Relaxed structures: C2/m HgCdO2(100) on C2/c SrSiO3(10-1)

4 cells of HgCdO2(100) on 1 of SrSiO3(10-1), with [010] along [010]; the film is strained by +2.8% and +1.2% in the plane and −1.5% along its normal. The learned potential PET-MAD placed the film on the substrate, for up to three pairs of terminations. DFT then relaxed up to 6 Å on each side of the interface, with the rest of the substrate held and the rest of the film rigid, and the same atoms of each slab alone.

The interface (32 Cd, 32 Hg, 136 O, 24 Si and 24 Sr atoms), relaxed in r2SCAN+rVV10:
248
Lattice="7.1194 0 0 0 13.0894 0 0 0 56" pbc="T T F"
O 2.652 4.014 7.394
O 0.899 10.55 7.393
Sr 1.597 2.084 8.384
Sr 1.968 8.631 8.383
Si 3.199 4.836 8.609
Si 0.361 11.38 8.608
O 4.858 4.779 8.833
O 5.822 11.328 8.837
O 2.848 6.376 8.943
O 0.72 12.918 8.938
O 6.605 2.725 9.076
O 4.081 9.27 9.069
Si 5.866 3.917 9.817
Si 4.815 10.461 9.817
Sr 5.453 0.608 9.956
O 2.6 3.989 9.968
Sr 5.224 7.15 9.955
O 0.963 10.532 9.966
O 2.925 1.468 10.566
O 0.639 8.012 10.564
O 6.627 5.027 10.686
O 4.05 11.567 10.686
O 4.903 3.101 10.926
O 5.778 9.644 10.923
Si 3.258 2.953 11.08
Si 0.304 9.496 11.078
Sr 1.66 5.887 11.386
Sr 1.899 12.432 11.385
O 6.477 0.153 12.044
O 4.201 6.697 12.045
O 2.894 3.55 12.508
O 0.666 10.095 12.506
Sr 5.401 4.478 13.095
Sr 5.278 11.023 13.095
Si 6.816 0.875 13.42
Si 3.863 7.42 13.42
O 1.352 0.754 13.605
O 2.208 7.298 13.605
O 6.443 2.378 13.799
O 0.46 5.364 13.761
O 4.236 8.922 13.799
O 3.1 11.909 13.761
Sr 1.78 3.199 14.639
Si 1.192 6.471 14.639
O 4.501 6.471 14.639
Sr 1.78 9.743 14.639
Si 2.368 13.016 14.639
O 6.178 13.016 14.639
O 3.1 1.034 15.518
O 4.236 4.02 15.479
O 0.46 7.578 15.518
O 6.443 10.565 15.479
O 2.208 5.644 15.673
O 1.352 12.189 15.673
Si 3.863 5.522 15.858
Si 6.816 12.067 15.858
Sr 5.278 1.92 16.183
Sr 5.401 8.464 16.183
O 0.657 2.791 16.798
O 2.903 9.335 16.798
O 4.216 6.254 17.231
O 6.463 12.799 17.231
Sr 1.841 0.581 17.846
Sr 1.718 7.125 17.846
Si 0.303 3.523 18.171
Si 3.256 10.068 18.171
O 5.767 3.401 18.356
O 4.912 9.946 18.356
O 4.02 1.466 18.512
O 6.659 8.011 18.512
O 0.676 5.025 18.55
O 2.884 11.57 18.55
O 0.942 2.574 19.39
Si 4.751 2.574 19.39
Sr 5.34 5.846 19.39
O 2.618 9.118 19.39
Si 5.928 9.118 19.39
Sr 5.34 12.391 19.39
O 0.676 0.122 20.23
O 2.884 6.667 20.23
O 4.02 3.681 20.269
O 6.659 10.226 20.269
O 5.767 1.747 20.424
O 4.912 8.291 20.424
Si 0.303 1.625 20.609
Si 3.256 8.169 20.609
Sr 1.826 4.568 20.965
Sr 1.733 11.114 20.964
O 6.491 5.484 21.515
O 4.186 12.028 21.515
O 0.672 2.341 21.984
O 2.887 8.886 21.983
Sr 5.182 3.229 22.573
Sr 5.496 9.774 22.573
Si 6.837 6.163 22.915
Si 3.841 12.707 22.915
O 1.347 5.955 23.16
O 2.211 12.502 23.161
O 4.152 1.128 23.33
O 6.527 7.674 23.332
O 3.004 3.986 23.483
O 0.554 10.532 23.479
O 6.109 5.226 24.076
Sr 1.875 8.422 24.146
O 4.567 11.77 24.076
Sr 1.684 1.876 24.151
Si 2.281 5.153 24.308
Si 1.275 11.698 24.307
O 6.423 2.717 24.733
O 4.253 9.261 24.731
O 3.069 6.319 25.036
O 0.485 12.862 25.036
Si 6.646 4.202 25.277
O 1.178 4.423 25.346
Si 4.029 10.746 25.276
O 2.377 10.967 25.344
Sr 5.458 0.687 25.606
Sr 5.214 7.231 25.607
O 5.832 4.688 26.56
O 4.842 11.23 26.559
O 3.505 1.447 27.227
O 0.023 8 27.248
O 7.032 1.514 27.576
O 3.627 8.058 27.575
Hg 0.222 6.172 28.099
Hg 3.317 12.712 28.088
Cd 1.849 2.74 28.188
Cd 5.481 3.102 28.194
Hg 3.525 6.144 28.183
Cd 1.698 9.287 28.192
Cd 5.191 9.641 28.192
Hg 0.018 12.691 28.187
O 3.554 4.219 28.708
O 7.113 10.767 28.712
O 0.318 4.312 28.848
O 3.232 10.855 28.846
O 1.848 2.333 30.405
O 5.376 2.425 30.357
O 1.697 8.879 30.409
O 5.287 8.97 30.358
Hg 1.786 0.471 31.045
Hg 5.333 0.538 30.968
Cd 0.064 3.781 30.998
Cd 3.594 3.781 30.97
Hg 1.76 7.016 31.047
Hg 5.331 7.082 30.968
Cd 3.481 10.326 30.997
Cd 7.069 10.326 30.971
O 5.371 5.202 31.606
O 5.292 11.748 31.608
O 1.842 5.144 31.666
O 1.703 11.689 31.666
O 3.554 3.211 33.144
O 7.113 3.211 33.144
O 3.554 9.756 33.144
O 7.113 9.756 33.144
Hg 3.551 1.373 33.855
Hg 7.111 1.373 33.855
Cd 1.772 4.643 33.852
Cd 5.331 4.643 33.852
Hg 3.551 7.918 33.855
Hg 7.111 7.918 33.855
Cd 1.772 11.188 33.852
Cd 5.331 11.188 33.852
O 3.547 6.077 34.559
O 7.107 6.077 34.559
O 3.547 12.622 34.559
O 7.107 12.622 34.559
O 1.774 3.972 36.013
O 5.334 3.972 36.013
O 1.774 10.517 36.013
O 5.334 10.517 36.013
Hg 1.771 2.134 36.724
Hg 5.331 2.134 36.724
Cd 3.551 5.404 36.721
Cd 7.111 5.404 36.721
Hg 1.771 8.678 36.724
Hg 5.331 8.678 36.724
Cd 3.551 11.949 36.721
Cd 7.111 11.949 36.721
O 1.768 0.293 37.428
O 5.327 0.293 37.428
O 1.768 6.838 37.428
O 5.327 6.838 37.428
O 3.554 4.733 38.883
O 7.113 4.733 38.883
O 3.554 11.277 38.883
O 7.113 11.277 38.883
Hg 3.551 2.895 39.593
Hg 7.111 2.895 39.593
Cd 1.772 6.165 39.591
Cd 5.331 6.165 39.591
Hg 3.551 9.439 39.593
Hg 7.111 9.439 39.593
Cd 1.772 12.71 39.591
Cd 5.331 12.71 39.591
O 3.547 1.054 40.297
O 7.107 1.054 40.297
O 3.547 7.599 40.297
O 7.107 7.599 40.297
O 1.774 5.494 41.752
O 5.334 5.494 41.752
O 1.774 12.038 41.752
O 5.334 12.038 41.752
Cd 3.551 0.381 42.46
Cd 7.111 0.381 42.46
Hg 1.771 3.656 42.462
Hg 5.331 3.656 42.462
Cd 3.551 6.926 42.46
Cd 7.111 6.926 42.46
Hg 1.771 10.2 42.462
Hg 5.331 10.2 42.462
O 1.768 1.815 43.166
O 5.327 1.815 43.166
O 1.768 8.36 43.166
O 5.327 8.36 43.166
O 3.554 6.463 44.713
O 7.113 6.463 44.713
O 3.554 13.007 44.713
O 7.113 13.007 44.713
Hg 3.554 4.57 45.249
Hg 7.114 4.57 45.249
Hg 3.554 11.115 45.249
Hg 7.114 11.115 45.249
Cd 1.772 1.295 45.361
Cd 5.332 1.295 45.361
Cd 1.772 7.84 45.361
Cd 5.332 7.84 45.361
O 3.552 2.685 45.803
O 7.111 2.685 45.803
O 3.552 9.23 45.803
O 7.111 9.23 45.803
O 1.777 0.975 47.691
O 5.337 0.975 47.691
O 1.777 7.519 47.691
O 5.337 7.519 47.691
Cd 3.555 2.432 48.047
Cd 7.115 2.432 48.047
Cd 3.555 8.977 48.047
Cd 7.115 8.977 48.047
Hg 1.777 5.59 48.156
Hg 5.337 5.59 48.156
Hg 1.777 12.135 48.156
Hg 5.337 12.135 48.156
O 1.775 3.672 48.582
O 5.335 3.672 48.582
O 1.775 10.217 48.582
O 5.335 10.217 48.582

The strained slab of C2/m HgCdO2(100) alone (32 Cd, 32 Hg and 64 O atoms), relaxed in r2SCAN+rVV10:
128
Lattice="7.1194 0 0 0 13.0894 0 0 0 34.56" pbc="T T F"
O 3.55 1.406 6.845
O 7.11 1.406 6.845
O 3.55 7.951 6.845
O 7.11 7.951 6.845
Hg 3.551 6.036 7.294
Hg 7.11 6.036 7.294
Hg 3.551 12.581 7.293
Hg 7.11 12.581 7.293
Cd 1.77 2.647 7.384
Cd 5.33 2.647 7.384
Cd 1.77 9.192 7.384
Cd 5.33 9.192 7.384
O 3.55 4.102 7.752
O 7.11 4.102 7.752
O 3.55 10.647 7.752
O 7.11 10.647 7.752
O 1.769 2.393 9.625
O 5.329 2.393 9.625
O 1.769 8.937 9.625
O 5.329 8.937 9.625
Cd 3.548 3.778 10.082
Cd 7.108 3.778 10.082
Cd 3.548 10.323 10.082
Cd 7.108 10.323 10.082
Hg 1.769 0.505 10.188
Hg 5.329 0.505 10.188
Hg 1.769 7.05 10.188
Hg 5.329 7.05 10.188
O 1.768 5.15 10.726
O 5.328 5.15 10.726
O 1.768 11.694 10.726
O 5.328 11.694 10.726
O 3.548 3.249 12.269
O 7.107 3.249 12.269
O 3.548 9.794 12.269
O 7.107 9.794 12.269
Hg 3.545 1.411 12.979
Hg 7.105 1.411 12.979
Cd 1.766 4.682 12.977
Cd 5.325 4.682 12.977
Hg 3.545 7.956 12.979
Hg 7.105 7.956 12.979
Cd 1.766 11.227 12.977
Cd 5.325 11.227 12.977
O 3.541 6.115 13.683
O 7.101 6.115 13.683
O 3.541 12.66 13.683
O 7.101 12.66 13.683
O 1.768 4.01 15.138
O 5.328 4.01 15.138
O 1.768 10.555 15.138
O 5.328 10.555 15.138
Hg 1.765 2.172 15.848
Hg 5.325 2.172 15.848
Cd 3.546 5.443 15.846
Cd 7.105 5.443 15.846
Hg 1.765 8.717 15.848
Hg 5.325 8.717 15.848
Cd 3.546 11.988 15.846
Cd 7.105 11.988 15.846
O 1.762 0.332 16.552
O 5.321 0.332 16.552
O 1.762 6.876 16.552
O 5.321 6.876 16.552
O 3.548 4.771 18.007
O 7.107 4.771 18.007
O 3.548 11.316 18.007
O 7.107 11.316 18.007
Hg 3.545 2.933 18.717
Hg 7.105 2.933 18.717
Cd 1.766 6.204 18.715
Cd 5.325 6.204 18.715
Hg 3.545 9.478 18.717
Hg 7.105 9.478 18.717
Cd 1.766 12.748 18.715
Cd 5.325 12.748 18.715
O 3.541 1.093 19.421
O 7.101 1.093 19.421
O 3.541 7.637 19.421
O 7.101 7.637 19.421
O 1.768 5.532 20.876
O 5.328 5.532 20.876
O 1.768 12.077 20.876
O 5.328 12.077 20.876
Cd 3.546 0.42 21.584
Cd 7.105 0.42 21.584
Hg 1.765 3.694 21.586
Hg 5.325 3.694 21.586
Cd 3.546 6.965 21.584
Cd 7.105 6.965 21.584
Hg 1.765 10.239 21.586
Hg 5.325 10.239 21.586
O 1.762 1.853 22.29
O 5.321 1.853 22.29
O 1.762 8.398 22.29
O 5.321 8.398 22.29
O 3.548 6.501 23.837
O 7.108 6.501 23.837
O 3.548 13.046 23.837
O 7.108 13.046 23.837
Hg 3.548 4.609 24.373
Hg 7.108 4.609 24.373
Hg 3.548 11.153 24.373
Hg 7.108 11.153 24.373
Cd 1.766 1.334 24.485
Cd 5.326 1.334 24.485
Cd 1.766 7.878 24.485
Cd 5.326 7.878 24.485
O 3.546 2.724 24.927
O 7.106 2.724 24.927
O 3.546 9.268 24.927
O 7.106 9.268 24.927
O 1.771 1.013 26.815
O 5.331 1.013 26.815
O 1.771 7.558 26.815
O 5.331 7.558 26.815
Cd 3.549 2.471 27.171
Cd 7.109 2.471 27.171
Cd 3.549 9.015 27.171
Cd 7.109 9.015 27.171
Hg 1.771 5.629 27.28
Hg 5.331 5.629 27.28
Hg 1.771 12.173 27.28
Hg 5.331 12.173 27.28
O 1.769 3.711 27.707
O 5.329 3.711 27.707
O 1.769 10.255 27.707
O 5.329 10.255 27.707
